Relaxed structures from a DFT study of a vacancy of S in free-standing monolayer MoS2 (2H) under 2% biaxial compression

They can include metastable forms and reference structures, such as a clean host or a free molecule. Learned potentials proposed many of the starting structures, and made any amorphous part.

A slab (Mo36S71, charge -1, net moment 1 μB), relaxed in HSE06:
107
Lattice="18.5239 0 0 -9.262 16.0422 0 0 0 19" pbc="T T F"
S 0 1.794 7.829
S 3.123 1.786 7.9
S 15.401 1.785 7.9
S -1.556 4.468 7.915
S 1.556 4.468 7.916
S -7.738 15.149 7.938
S 7.739 15.148 7.938
S 6.19 1.784 7.993
S 9.262 1.784 8.015
S 12.334 1.783 7.993
S 4.645 4.463 7.991
S 7.724 4.461 8.022
S 10.8 4.461 8.022
S 13.879 4.463 7.99
S -3.095 7.136 7.999
S 0 7.137 7.983
S 3.095 7.135 8
S 6.181 7.136 8.028
S 9.262 7.135 8.038
S 12.343 7.136 8.027
S -4.637 9.805 8.026
S -1.546 9.804 8.012
S 1.546 9.804 8.013
S 4.637 9.804 8.026
S 7.721 9.806 8.035
S 10.803 9.806 8.034
S -6.182 12.476 8.009
S -3.086 12.469 8.011
S 0 12.471 8.013
S 3.086 12.469 8.011
S 6.182 12.475 8.009
S 9.262 12.474 8.011
S -4.615 15.137 7.974
S -1.537 15.145 8.004
S 1.537 15.145 8.004
S 4.616 15.137 7.975
Mo 1.54 2.618 9.404
Mo 16.983 2.618 9.403
Mo 3.075 0.014 9.499
Mo 15.449 0.013 9.499
Mo 0.001 0.097 9.451
Mo 4.619 2.666 9.537
Mo 13.904 2.667 9.537
Mo 0 5.314 9.503
Mo 3.079 5.329 9.538
Mo 15.445 5.329 9.537
Mo 6.171 0 9.558
Mo 12.353 0 9.558
Mo 7.715 2.671 9.581
Mo 10.809 2.671 9.581
Mo 6.172 5.344 9.583
Mo 9.262 5.347 9.598
Mo 12.352 5.344 9.583
Mo -4.627 8.017 9.588
Mo -1.542 8.009 9.566
Mo 1.542 8.009 9.566
Mo 4.627 8.016 9.589
Mo 7.717 8.025 9.604
Mo 10.807 8.025 9.604
Mo -6.178 10.706 9.594
Mo -3.087 10.693 9.586
Mo 0 10.689 9.582
Mo 3.087 10.693 9.586
Mo 6.178 10.706 9.594
Mo 9.262 10.708 9.598
Mo -7.73 13.397 9.559
Mo -4.635 13.373 9.566
Mo -1.545 13.366 9.578
Mo 1.545 13.367 9.578
Mo 4.635 13.373 9.566
Mo 7.73 13.396 9.559
Mo 0 16.04 9.577
S -1.502 4.342 11.045
S 1.501 4.341 11.045
S 2.998 1.774 11.067
S 6.144 1.779 11.128
S 9.262 1.778 11.148
S 12.38 1.779 11.128
S 15.526 1.774 11.067
S 4.602 4.435 11.121
S 13.922 4.435 11.121
S -3.069 7.093 11.133
S 0 7.074 11.109
S 3.069 7.093 11.134
S -1.541 9.786 11.146
S 1.541 9.786 11.146
S -6.189 12.515 11.142
S -3.095 12.485 11.145
S 0 12.475 11.147
S 3.095 12.485 11.145
S 6.189 12.515 11.142
S 9.262 12.52 11.143
S -4.665 15.174 11.105
S -1.555 15.154 11.139
S 1.554 15.154 11.139
S 4.665 15.174 11.105
S -7.763 15.265 11.071
S 7.764 15.265 11.071
S 7.709 4.448 11.157
S 10.815 4.448 11.157
S 6.164 7.121 11.161
S 9.262 7.129 11.171
S 12.36 7.121 11.16
S -4.628 9.804 11.157
S 4.628 9.804 11.158
S 7.717 9.817 11.168
S 10.807 9.817 11.168

A slab (Mo36S71, charge -2, net moment 2 μB), relaxed in r2SCAN+rVV10:
107
Lattice="18.6531 0 0 -9.3265 16.154 0 0 0 19" pbc="T T F"
S 0 1.794 7.814
S 3.137 1.794 7.899
S 15.518 1.795 7.899
S -1.569 4.511 7.899
S 1.567 4.509 7.9
S -7.759 15.233 7.9
S 7.758 15.232 7.899
S 6.229 1.795 7.994
S 9.326 1.796 8.021
S 12.424 1.795 7.994
S 4.673 4.492 7.989
S 7.775 4.488 8.026
S 10.877 4.488 8.026
S 13.979 4.493 7.989
S -3.116 7.188 7.994
S -0.001 7.201 7.97
S 3.114 7.187 7.994
S 6.22 7.181 8.026
S 9.326 7.179 8.038
S 12.432 7.182 8.026
S -4.665 9.871 8.021
S -1.556 9.88 8.007
S 1.556 9.88 8.007
S 4.664 9.87 8.021
S 7.771 9.867 8.026
S 10.881 9.868 8.026
S -6.213 12.554 7.994
S -3.102 12.558 8.007
S 0 12.564 8.013
S 3.102 12.558 8.007
S 6.213 12.554 7.994
S 9.326 12.553 7.989
S -4.644 15.245 7.97
S 4.644 15.245 7.969
S -1.546 15.253 8.007
S 1.546 15.253 8.007
Mo -0.002 0.035 9.403
Mo -1.523 2.675 9.402
Mo 1.524 2.672 9.403
Mo 3.094 0.01 9.496
Mo 15.56 0.008 9.495
Mo 4.643 2.684 9.541
Mo 14.01 2.684 9.54
Mo -3.093 5.371 9.54
Mo -0.002 5.366 9.496
Mo 3.092 5.37 9.541
Mo -7.776 13.482 9.54
Mo 7.775 13.482 9.541
Mo 7.765 2.687 9.593
Mo 10.888 2.687 9.593
Mo 6.209 5.379 9.591
Mo 9.326 5.381 9.61
Mo 12.443 5.38 9.592
Mo -4.657 8.073 9.594
Mo -1.551 8.075 9.567
Mo 1.55 8.074 9.567
Mo 4.655 8.073 9.593
Mo 7.769 8.078 9.61
Mo 10.883 8.078 9.61
Mo -6.218 10.777 9.594
Mo -3.107 10.77 9.591
Mo 0 10.768 9.587
Mo 3.106 10.77 9.59
Mo 6.217 10.777 9.593
Mo 9.326 10.778 9.591
Mo -4.663 13.465 9.567
Mo -1.555 13.461 9.587
Mo 1.555 13.461 9.587
Mo 4.663 13.465 9.567
Mo -3.112 16.152 9.567
Mo 0 16.151 9.59
Mo 3.112 16.151 9.567
S 2.993 1.794 11.067
S 6.177 1.789 11.146
S 12.476 1.789 11.145
S 15.661 1.793 11.064
S -1.497 4.387 11.066
S 1.495 4.386 11.064
S 4.624 4.464 11.133
S 14.029 4.464 11.133
S -3.085 7.147 11.146
S 0 7.132 11.114
S 3.084 7.146 11.145
S -6.234 12.602 11.145
S 6.233 12.601 11.145
S 9.326 12.609 11.133
S -4.704 15.28 11.114
S 4.704 15.28 11.114
S -7.83 15.357 11.064
S 7.829 15.357 11.066
S 9.326 1.79 11.169
S 7.758 4.478 11.175
S 10.894 4.478 11.175
S 6.203 7.171 11.175
S 9.326 7.179 11.186
S 12.449 7.171 11.176
S -4.66 9.874 11.169
S -1.552 9.859 11.16
S 1.551 9.859 11.16
S 4.659 9.873 11.169
S 7.771 9.888 11.175
S 10.881 9.888 11.175
S -3.118 12.573 11.16
S 0 12.564 11.164
S 3.118 12.573 11.16
S -1.567 15.26 11.16
S 1.567 15.259 11.16

A slab (Mo36S71, charge -2), relaxed in r2SCAN+rVV10:
107
Lattice="18.6531 0 0 -9.3265 16.154 0 0 0 19" pbc="T T F"
S 0.007 1.802 7.809
S 3.163 1.798 7.879
S 15.514 1.795 7.914
S -1.558 4.452 7.942
S 1.583 4.526 7.882
S 7.763 15.237 7.921
S -7.806 15.273 7.945
S 6.242 1.798 7.981
S 9.333 1.798 8.016
S 12.429 1.796 8.001
S 4.693 4.504 7.967
S 7.791 4.494 8.02
S 10.889 4.491 8.032
S 13.991 4.485 8.009
S -3.11 7.167 8.009
S -0.004 7.186 7.969
S 3.124 7.197 7.982
S 6.234 7.193 8.021
S 9.338 7.187 8.044
S 12.439 7.18 8.042
S -4.67 9.869 8.034
S -1.564 9.869 8.012
S 1.551 9.874 8.002
S 4.67 9.876 8.018
S 7.78 9.879 8.034
S 10.882 9.877 8.043
S -6.23 12.571 8.011
S -3.114 12.555 8.012
S -0.009 12.557 8.008
S 3.096 12.552 8.001
S 6.218 12.561 8.003
S 9.326 12.57 8.013
S -4.656 15.247 7.967
S 1.538 15.249 8
S 4.625 15.234 7.959
S -1.553 15.25 8.001
Mo 17.125 2.543 9.45
Mo 1.562 2.685 9.351
Mo 3.102 0.039 9.495
Mo 18.546 0.111 9.46
Mo 4.66 2.695 9.522
Mo 0.028 5.353 9.497
Mo 3.11 5.378 9.522
Mo 6.198 16.145 9.502
Mo 6.21 0.001 9.56
Mo 7.772 2.69 9.586
Mo 10.889 2.686 9.596
Mo 14.009 2.675 9.562
Mo -3.085 5.35 9.56
Mo 6.223 5.387 9.58
Mo 9.335 5.384 9.611
Mo 12.45 5.374 9.606
Mo -4.649 8.068 9.608
Mo -1.547 8.063 9.575
Mo 1.552 8.067 9.561
Mo 4.661 8.077 9.587
Mo 7.776 8.085 9.612
Mo 10.889 8.082 9.622
Mo -6.218 10.787 9.609
Mo -3.11 10.768 9.598
Mo -0.004 10.762 9.585
Mo 3.104 10.765 9.585
Mo 6.217 10.781 9.598
Mo 9.326 10.789 9.609
Mo -7.788 13.502 9.563
Mo -4.67 13.474 9.575
Mo -1.561 13.46 9.584
Mo 1.547 13.456 9.58
Mo 4.653 13.461 9.567
Mo 7.769 13.491 9.566
Mo 3.103 16.145 9.565
Mo -0.005 16.15 9.584
S 3.002 1.822 11.05
S 1.527 4.372 11.045
S 15.63 1.742 11.114
S 6.181 1.795 11.137
S -1.476 4.337 11.055
S 4.639 4.472 11.117
S 0.01 7.117 11.117
S 3.091 7.145 11.137
S -4.708 15.294 11.116
S 4.676 15.264 11.123
S -7.856 15.403 11.06
S 7.771 15.364 11.114
S 9.323 1.788 11.165
S 12.465 1.779 11.153
S 7.763 4.48 11.169
S 10.895 4.475 11.182
S 14.035 4.457 11.154
S -3.074 7.135 11.159
S 6.207 7.174 11.17
S 9.329 7.181 11.191
S 12.454 7.17 11.188
S -4.658 9.874 11.181
S -1.55 9.854 11.164
S 1.55 9.85 11.154
S 4.656 9.872 11.166
S 7.769 9.891 11.184
S 10.883 9.893 11.189
S -6.236 12.616 11.161
S -3.12 12.576 11.163
S -0.006 12.56 11.159
S 3.107 12.565 11.155
S 6.22 12.599 11.155
S 9.324 12.621 11.158
S -1.574 15.262 11.153
S 1.555 15.253 11.154

A slab (Mo36S71, charge -2, net moment 2 μB), relaxed in HSE06:
107
Lattice="18.5239 0 0 -9.262 16.0422 0 0 0 19" pbc="T T F"
S 0 1.782 7.826
S 3.119 1.779 7.909
S 15.406 1.779 7.909
S -1.557 4.485 7.909
S 1.556 4.484 7.909
S -7.7 15.126 7.91
S 7.7 15.125 7.909
S 6.187 1.783 8.002
S 9.262 1.783 8.028
S 12.337 1.782 8.002
S 4.641 4.462 7.998
S 7.722 4.457 8.032
S 10.802 4.457 8.032
S 13.883 4.462 7.997
S -3.094 7.14 8.002
S 3.093 7.14 8.002
S 6.178 7.132 8.032
S 9.262 7.13 8.043
S 12.346 7.132 8.032
S 0 7.153 7.98
S -4.632 9.803 8.027
S -1.545 9.812 8.015
S 1.545 9.812 8.015
S 4.632 9.803 8.027
S 7.718 9.8 8.032
S 10.806 9.8 8.032
S -6.169 12.467 8.002
S -3.08 12.472 8.015
S 0 12.477 8.021
S 3.08 12.472 8.015
S 6.169 12.467 8.002
S 9.262 12.466 7.998
S -4.611 15.139 7.98
S -1.535 15.147 8.015
S 1.535 15.147 8.015
S 4.611 15.139 7.98
Mo -0.001 0.03 9.403
Mo -1.518 2.659 9.402
Mo 1.518 2.658 9.403
Mo 3.076 0.007 9.5
Mo 15.449 0.007 9.499
Mo 4.614 2.666 9.541
Mo 13.91 2.666 9.541
Mo -3.073 5.336 9.541
Mo -0.001 5.333 9.499
Mo 3.073 5.336 9.541
Mo -7.72 13.387 9.541
Mo 7.721 13.386 9.541
Mo 7.713 2.67 9.592
Mo 10.812 2.67 9.592
Mo 6.168 5.343 9.589
Mo 9.262 5.344 9.606
Mo 12.356 5.343 9.589
Mo -4.625 8.018 9.592
Mo -1.541 8.019 9.567
Mo 1.541 8.019 9.567
Mo 4.625 8.018 9.592
Mo 7.716 8.022 9.606
Mo 10.808 8.022 9.606
Mo -6.174 10.702 9.592
Mo -3.085 10.696 9.59
Mo 0 10.694 9.587
Mo 3.085 10.696 9.59
Mo 6.174 10.702 9.592
Mo 9.262 10.702 9.589
Mo -4.631 13.371 9.568
Mo -1.544 13.368 9.587
Mo 1.544 13.368 9.587
Mo 4.631 13.371 9.568
Mo -3.09 16.04 9.568
Mo 0 16.04 9.59
Mo 3.09 16.04 9.567
S 2.976 1.783 11.059
S 6.136 1.779 11.137
S 12.388 1.779 11.137
S 15.548 1.783 11.058
S -1.488 4.36 11.058
S 1.488 4.359 11.058
S 4.594 4.435 11.124
S 13.93 4.434 11.124
S -3.065 7.098 11.137
S 0 7.086 11.108
S 3.065 7.098 11.137
S -6.191 12.512 11.137
S 6.191 12.512 11.137
S 9.262 12.52 11.124
S -7.774 15.247 11.058
S -4.669 15.173 11.109
S 4.669 15.173 11.108
S 7.774 15.247 11.058
S 9.262 1.779 11.159
S 7.705 4.448 11.164
S 10.818 4.448 11.164
S 6.162 7.122 11.164
S 9.262 7.13 11.174
S 12.362 7.122 11.164
S -4.628 9.805 11.159
S -1.541 9.791 11.151
S 1.541 9.791 11.151
S 4.628 9.805 11.159
S 7.718 9.818 11.164
S 10.806 9.818 11.164
S -3.096 12.486 11.151
S 0 12.477 11.156
S 3.097 12.486 11.151
S -1.555 15.154 11.151
S 1.556 15.154 11.151

A slab (Mo36S71, charge -2), relaxed in HSE06:
107
Lattice="18.5239 0 0 -9.262 16.0422 0 0 0 19" pbc="T T F"
S 0.006 1.789 7.815
S 3.149 1.782 7.883
S 15.405 1.785 7.92
S 1.572 4.501 7.888
S 7.711 15.13 7.928
S 6.202 1.785 7.99
S 9.269 1.785 8.025
S 12.342 1.785 8.01
S -1.548 4.421 7.951
S 4.663 4.474 7.976
S 7.739 4.464 8.029
S 10.814 4.461 8.042
S 13.893 4.455 8.019
S -3.09 7.118 8.02
S -0.004 7.137 7.979
S 3.103 7.15 7.991
S 6.192 7.144 8.03
S -4.638 9.8 8.045
S -1.553 9.801 8.023
S 1.54 9.806 8.011
S 4.638 9.808 8.027
S 7.727 9.811 8.045
S -6.187 12.483 8.021
S -3.093 12.468 8.022
S -0.01 12.469 8.017
S 3.074 12.464 8.009
S 6.176 12.473 8.013
S 9.261 12.482 8.023
S -4.622 15.14 7.976
S -1.542 15.144 8.009
S 1.526 15.143 8.008
S 4.59 15.126 7.966
S -7.753 15.169 7.954
S 9.274 7.138 8.055
S 12.352 7.131 8.053
S 10.807 9.809 8.054
Mo 1.557 2.667 9.345
Mo 17.003 2.522 9.447
Mo 3.082 0.039 9.494
Mo 18.412 0.111 9.457
Mo 4.63 2.677 9.521
Mo 0.027 5.316 9.496
Mo 3.09 5.342 9.521
Mo 6.153 16.033 9.498
Mo 6.168 0.002 9.559
Mo 7.719 2.672 9.586
Mo 10.813 2.668 9.597
Mo 13.911 2.657 9.563
Mo -3.065 5.313 9.561
Mo 9.271 5.348 9.613
Mo 12.363 5.338 9.609
Mo 6.181 5.351 9.581
Mo -4.618 8.012 9.61
Mo -1.537 8.006 9.576
Mo 1.542 8.011 9.561
Mo 4.63 8.022 9.587
Mo 7.723 8.03 9.614
Mo 10.813 8.027 9.624
Mo -6.176 10.712 9.611
Mo -3.089 10.693 9.599
Mo -0.004 10.688 9.586
Mo 3.082 10.691 9.585
Mo 6.174 10.706 9.599
Mo 9.261 10.714 9.611
Mo -7.735 13.409 9.564
Mo -4.639 13.381 9.576
Mo -1.55 13.367 9.585
Mo 1.535 13.363 9.58
Mo 4.62 13.367 9.565
Mo 7.715 13.397 9.567
Mo -0.005 16.038 9.584
Mo 3.08 16.034 9.564
S 2.984 1.811 11.04
S -1.466 4.306 11.045
S 1.52 4.341 11.034
S -7.801 15.299 11.049
S 15.522 1.726 11.104
S 6.138 1.784 11.127
S 12.379 1.767 11.144
S 4.606 4.441 11.108
S 13.938 4.426 11.147
S 0.011 7.066 11.108
S 3.07 7.094 11.128
S 1.539 9.781 11.146
S 3.085 12.479 11.146
S 6.176 12.513 11.146
S 1.544 15.148 11.145
S -4.676 15.19 11.107
S -1.563 15.156 11.145
S 4.643 15.159 11.111
S 7.713 15.261 11.105
S 9.259 1.775 11.157
S 7.709 4.449 11.162
S 10.819 4.444 11.176
S -3.053 7.085 11.152
S 6.164 7.125 11.163
S 9.264 7.131 11.185
S 12.367 7.121 11.182
S -4.626 9.806 11.174
S -1.539 9.784 11.156
S 4.624 9.804 11.159
S 7.715 9.823 11.177
S 10.807 9.825 11.183
S -6.195 12.531 11.153
S -3.1 12.49 11.155
S -0.005 12.473 11.152
S 9.259 12.534 11.151

A slab (Mo36S71, charge -2), relaxed in HSE06:
107
Lattice="18.5239 0 0 -9.262 16.0422 0 0 0 19" pbc="T T F"
S 0 1.783 7.827
S 3.091 1.784 7.918
S 15.432 1.785 7.918
S -1.558 4.486 7.911
S 1.558 4.486 7.911
S -7.699 15.111 7.896
S 7.699 15.112 7.897
S 6.175 1.785 8.002
S 9.262 1.785 8.026
S 12.348 1.785 8.002
S 4.634 4.46 8.001
S 7.719 4.456 8.033
S 10.805 4.456 8.033
S 13.89 4.46 8.001
S -3.093 7.14 8.003
S 3.093 7.14 8.003
S 6.175 7.128 8.031
S 9.262 7.124 8.042
S 12.348 7.128 8.031
S 0 7.161 7.978
S -4.631 9.8 8.023
S -1.545 9.815 8.01
S 1.545 9.815 8.01
S 4.631 9.8 8.023
S 7.716 9.792 8.027
S 10.808 9.792 8.027
S -6.168 12.46 7.993
S -3.081 12.473 8.009
S 0 12.48 8.015
S 3.081 12.473 8.009
S 6.168 12.46 7.993
S 9.262 12.454 7.987
S -4.616 15.141 7.973
S 4.617 15.141 7.973
S -1.538 15.151 8.011
S 1.538 15.151 8.011
Mo 0.001 0.011 9.377
Mo -1.478 2.692 9.42
Mo 1.477 2.692 9.42
Mo 4.601 2.667 9.543
Mo 13.922 2.667 9.543
Mo -3.069 5.34 9.548
Mo 0 5.344 9.501
Mo 3.068 5.339 9.548
Mo -7.721 13.378 9.53
Mo 7.721 13.378 9.53
Mo -6.201 16.035 9.493
Mo 6.201 16.035 9.493
Mo 6.166 -0.002 9.564
Mo 9.262 -0.001 9.586
Mo 12.358 -0.002 9.564
Mo 7.708 2.668 9.591
Mo 10.815 2.668 9.591
Mo 6.164 5.341 9.591
Mo 9.262 5.341 9.606
Mo 12.36 5.341 9.591
Mo -4.624 8.018 9.591
Mo -1.541 8.025 9.566
Mo 1.541 8.025 9.566
Mo 4.624 8.018 9.591
Mo 7.715 8.018 9.604
Mo 10.809 8.018 9.604
Mo -6.174 10.698 9.587
Mo -3.086 10.698 9.585
Mo 0 10.698 9.582
Mo 3.086 10.698 9.585
Mo 6.174 10.698 9.586
Mo 9.262 10.695 9.583
Mo -4.633 13.371 9.56
Mo -1.545 13.371 9.581
Mo 1.545 13.371 9.581
Mo 4.633 13.371 9.56
S 2.955 1.78 11.047
S 15.569 1.78 11.048
S -7.785 15.238 11.049
S 7.786 15.239 11.048
S 6.128 1.777 11.134
S 12.395 1.777 11.134
S -1.479 4.384 11.078
S 1.479 4.384 11.078
S 4.59 4.432 11.128
S 13.934 4.432 11.128
S -3.065 7.105 11.138
S 0 7.098 11.109
S 3.064 7.105 11.138
S -1.541 9.798 11.147
S 1.541 9.798 11.147
S -6.191 12.51 11.13
S -3.099 12.488 11.145
S 0 12.481 11.15
S 3.099 12.488 11.144
S 6.192 12.51 11.13
S 9.262 12.513 11.114
S -4.677 15.172 11.102
S -1.558 15.156 11.146
S 1.558 15.156 11.146
S 4.677 15.171 11.102
S 9.262 1.778 11.156
S 7.704 4.445 11.164
S 10.82 4.445 11.164
S 6.16 7.121 11.164
S 9.262 7.127 11.173
S 12.363 7.121 11.164
S -4.628 9.807 11.156
S 4.628 9.807 11.156
S 7.718 9.815 11.16
S 10.806 9.815 11.16

A slab (Mo36S71, charge +1, net moment 1 μB), relaxed in rev-vdW-DF2:
107
Lattice="18.6397 0 0 -9.3199 16.1425 0 0 0 19" pbc="T T F"
S 0 1.793 7.811
S 3.106 1.815 7.907
S 15.533 1.813 7.9
S -1.57 4.476 7.902
S 1.572 4.472 7.906
S -7.781 15.235 7.904
S 7.783 15.237 7.902
S 6.217 1.801 7.976
S 9.318 1.799 7.994
S 12.423 1.803 7.975
S 4.667 4.487 7.974
S 7.769 4.489 8.001
S 10.871 4.487 8
S 13.969 4.489 7.972
S -3.113 7.173 7.975
S -0.002 7.181 7.953
S 3.114 7.174 7.976
S 6.219 7.174 8.001
S 9.318 7.173 8.009
S 12.422 7.177 8
S -4.666 9.861 7.994
S -1.557 9.867 7.981
S 1.558 9.865 7.981
S 4.664 9.86 7.994
S 7.768 9.861 8
S 10.873 9.859 8
S 6.219 12.548 7.974
S 9.319 12.545 7.972
S -6.218 12.55 7.975
S -3.106 12.551 7.982
S -0.002 12.554 7.984
S 3.107 12.553 7.981
S -4.655 15.241 7.954
S -1.551 15.25 7.982
S 1.551 15.247 7.981
S 4.652 15.241 7.954
Mo 0 0.066 9.437
Mo -1.497 2.657 9.433
Mo 1.492 2.654 9.442
Mo 3.078 0.019 9.501
Mo 15.563 0.018 9.499
Mo 4.64 2.688 9.549
Mo 14.005 2.689 9.546
Mo 0.001 5.346 9.501
Mo -3.096 5.361 9.547
Mo 3.094 5.364 9.549
Mo -7.777 13.47 9.547
Mo 7.776 13.474 9.546
Mo 6.2 0.003 9.561
Mo 9.321 0.001 9.577
Mo 12.437 0.007 9.559
Mo 7.758 2.692 9.584
Mo 10.879 2.688 9.583
Mo 6.205 5.376 9.586
Mo 9.321 5.378 9.597
Mo 12.433 5.379 9.584
Mo -4.654 8.065 9.583
Mo -1.553 8.061 9.56
Mo 1.55 8.058 9.559
Mo 4.657 8.064 9.583
Mo 7.765 8.073 9.597
Mo 10.873 8.071 9.597
Mo -6.216 10.77 9.583
Mo -3.11 10.76 9.577
Mo 0.001 10.757 9.572
Mo 3.108 10.763 9.576
Mo 6.215 10.768 9.583
Mo 9.321 10.768 9.584
Mo -4.668 13.458 9.56
Mo -1.557 13.456 9.572
Mo 1.555 13.453 9.571
Mo 4.671 13.458 9.558
S 2.997 1.793 11.088
S 15.645 1.792 11.084
S -1.498 4.39 11.083
S 1.498 4.39 11.087
S -0.002 7.124 11.126
S -7.82 15.34 11.085
S -4.703 15.269 11.127
S 4.702 15.27 11.124
S 7.82 15.342 11.084
S 6.18 1.791 11.156
S 9.319 1.79 11.171
S 12.462 1.794 11.154
S 4.631 4.467 11.155
S 7.757 4.48 11.181
S 10.885 4.477 11.18
S 14.007 4.467 11.152
S -3.087 7.144 11.155
S 3.087 7.147 11.156
S 6.204 7.169 11.181
S 9.319 7.174 11.189
S 12.437 7.17 11.18
S 1.552 9.85 11.158
S -4.66 9.865 11.171
S -1.551 9.852 11.158
S 4.657 9.865 11.171
S 7.766 9.878 11.18
S 10.875 9.876 11.18
S -6.229 12.587 11.155
S -3.116 12.563 11.158
S -0.001 12.554 11.161
S 3.118 12.566 11.158
S 6.23 12.586 11.154
S 9.318 12.587 11.152
S 1.568 15.25 11.159
S -1.567 15.252 11.159

A slab (Mo36S71), relaxed in rev-vdW-DF2:
107
Lattice="18.6397 0 0 -9.3199 16.1425 0 0 0 19" pbc="T T F"
S 0 1.793 7.81
S 3.107 1.813 7.905
S 15.532 1.813 7.905
S -1.571 4.474 7.905
S 1.571 4.474 7.905
S -7.784 15.234 7.905
S 7.784 15.234 7.905
S 6.217 1.801 7.977
S 9.32 1.799 7.997
S 12.423 1.801 7.978
S 4.67 4.489 7.975
S 7.77 4.487 8.003
S 10.87 4.487 8.003
S 13.97 4.489 7.976
S -3.115 7.173 7.978
S 0 7.182 7.956
S 3.115 7.173 7.978
S 6.218 7.175 8.003
S 9.32 7.174 8.012
S 12.422 7.175 8.003
S -4.665 9.861 7.997
S -1.557 9.865 7.984
S 1.557 9.866 7.984
S 4.665 9.861 7.997
S 7.768 9.86 8.003
S 10.872 9.86 8.003
S -6.218 12.548 7.978
S 6.218 12.548 7.978
S 9.32 12.543 7.975
S -3.107 12.551 7.984
S 0 12.555 7.986
S 3.107 12.551 7.984
S -4.653 15.241 7.955
S -1.551 15.248 7.984
S 1.551 15.248 7.984
S 4.653 15.241 7.956
Mo 0 0.068 9.436
Mo -1.494 2.656 9.436
Mo 1.494 2.656 9.436
Mo 3.076 0.017 9.5
Mo 15.563 0.017 9.5
Mo 4.637 2.689 9.548
Mo 14.003 2.689 9.548
Mo 0 5.345 9.501
Mo -3.094 5.361 9.548
Mo 3.094 5.361 9.548
Mo -7.777 13.472 9.548
Mo 7.777 13.472 9.548
Mo 6.202 0.004 9.56
Mo 9.32 0.001 9.578
Mo 12.437 0.004 9.561
Mo 7.759 2.689 9.585
Mo 10.881 2.689 9.585
Mo 6.207 5.377 9.586
Mo 9.32 5.379 9.599
Mo 12.432 5.377 9.586
Mo -4.655 8.065 9.585
Mo -1.552 8.059 9.561
Mo 1.552 8.059 9.561
Mo 4.655 8.065 9.585
Mo 7.765 8.071 9.599
Mo 10.874 8.071 9.599
Mo -6.216 10.768 9.585
Mo -3.108 10.76 9.578
Mo 0 10.758 9.573
Mo 3.108 10.76 9.578
Mo 6.216 10.768 9.585
Mo 9.32 10.768 9.586
Mo -4.67 13.459 9.561
Mo -1.557 13.454 9.573
Mo 1.556 13.453 9.573
Mo 4.67 13.458 9.56
S 2.996 1.792 11.084
S 15.643 1.792 11.084
S -1.497 4.389 11.084
S 1.498 4.389 11.084
S 0 7.124 11.125
S -7.821 15.341 11.084
S -4.703 15.27 11.125
S 4.703 15.27 11.125
S 7.821 15.341 11.084
S 6.178 1.792 11.154
S 9.32 1.791 11.171
S 12.462 1.791 11.155
S 4.632 4.468 11.153
S 7.757 4.477 11.181
S 10.883 4.477 11.181
S 14.008 4.467 11.153
S -3.088 7.144 11.155
S 3.088 7.144 11.155
S 6.203 7.169 11.18
S 9.32 7.174 11.19
S 12.437 7.169 11.181
S -4.658 9.866 11.172
S -1.551 9.85 11.159
S 1.551 9.85 11.158
S 4.658 9.866 11.171
S 7.766 9.876 11.181
S 10.874 9.876 11.181
S -6.229 12.586 11.155
S -3.118 12.564 11.158
S 0 12.555 11.161
S 3.117 12.564 11.158
S 6.229 12.586 11.154
S 9.32 12.587 11.153
S -1.567 15.25 11.158
S 1.567 15.25 11.158

A slab (Mo36S71, charge -1, net moment 1 μB), relaxed in rev-vdW-DF2:
107
Lattice="18.6397 0 0 -9.3199 16.1425 0 0 0 19" pbc="T T F"
S 0 1.805 7.806
S 3.139 1.8 7.881
S 15.501 1.801 7.884
S -1.569 4.486 7.9
S 1.569 4.488 7.898
S -7.787 15.245 7.918
S 7.785 15.245 7.918
S 6.228 1.796 7.972
S 9.32 1.796 7.995
S 12.413 1.796 7.974
S 4.675 4.492 7.969
S 7.773 4.489 8.003
S 10.869 4.489 8.004
S 13.967 4.491 7.972
S -3.114 7.177 7.981
S 0 7.177 7.962
S 3.115 7.178 7.979
S 6.22 7.181 8.008
S 9.321 7.181 8.019
S 12.421 7.18 8.01
S -4.666 9.865 8.006
S -1.556 9.863 7.992
S 1.556 9.864 7.991
S 4.666 9.866 8.005
S 7.77 9.869 8.015
S 10.871 9.868 8.015
S -3.105 12.546 7.989
S 0 12.549 7.991
S 3.104 12.547 7.989
S -6.221 12.555 7.987
S 6.22 12.555 7.987
S 9.32 12.556 7.991
S -4.645 15.233 7.952
S -1.547 15.24 7.983
S 1.547 15.241 7.984
S 4.644 15.233 7.954
Mo 1.546 2.631 9.407
Mo 17.096 2.627 9.411
Mo 3.095 0.018 9.497
Mo 15.543 0.018 9.499
Mo -0.002 0.104 9.457
Mo 4.648 2.684 9.537
Mo 13.992 2.683 9.541
Mo 0.001 5.34 9.502
Mo -3.096 5.36 9.541
Mo 3.098 5.361 9.538
Mo 6.209 0 9.558
Mo 12.429 0 9.559
Mo 7.763 2.688 9.582
Mo 10.877 2.688 9.584
Mo 6.21 5.378 9.584
Mo 9.32 5.381 9.601
Mo 12.431 5.377 9.586
Mo -4.654 8.066 9.591
Mo -1.551 8.058 9.567
Mo 1.551 8.058 9.566
Mo 4.655 8.067 9.589
Mo 7.766 8.077 9.606
Mo 10.875 8.076 9.607
Mo -6.215 10.774 9.595
Mo -3.106 10.759 9.586
Mo 0 10.755 9.581
Mo 3.106 10.759 9.586
Mo 6.215 10.774 9.594
Mo 9.32 10.777 9.598
Mo -7.776 13.484 9.559
Mo -4.663 13.458 9.566
Mo -1.555 13.45 9.577
Mo 1.554 13.45 9.577
Mo 4.662 13.458 9.566
Mo 7.775 13.483 9.559
Mo 0 16.14 9.578
S 3.015 1.785 11.088
S 6.181 1.79 11.15
S 15.626 1.784 11.092
S -1.507 4.363 11.068
S 1.51 4.364 11.067
S 4.632 4.463 11.143
S 14.009 4.463 11.146
S 0.001 7.113 11.128
S -4.695 15.271 11.125
S 4.693 15.27 11.127
S -7.813 15.363 11.093
S 7.811 15.362 11.094
S 9.319 1.789 11.17
S 12.457 1.79 11.152
S 7.756 4.476 11.179
S 10.883 4.476 11.181
S -3.086 7.137 11.157
S 3.087 7.137 11.155
S 6.202 7.167 11.183
S 9.32 7.175 11.194
S 12.438 7.167 11.184
S -1.55 9.846 11.167
S 1.55 9.846 11.166
S -4.657 9.866 11.179
S 4.657 9.866 11.178
S 7.765 9.881 11.189
S 10.874 9.881 11.19
S -6.227 12.595 11.163
S -3.114 12.563 11.165
S -0.001 12.553 11.167
S 3.113 12.563 11.166
S 6.226 12.595 11.163
S 9.32 12.602 11.164
S -1.565 15.249 11.159
S 1.564 15.249 11.16
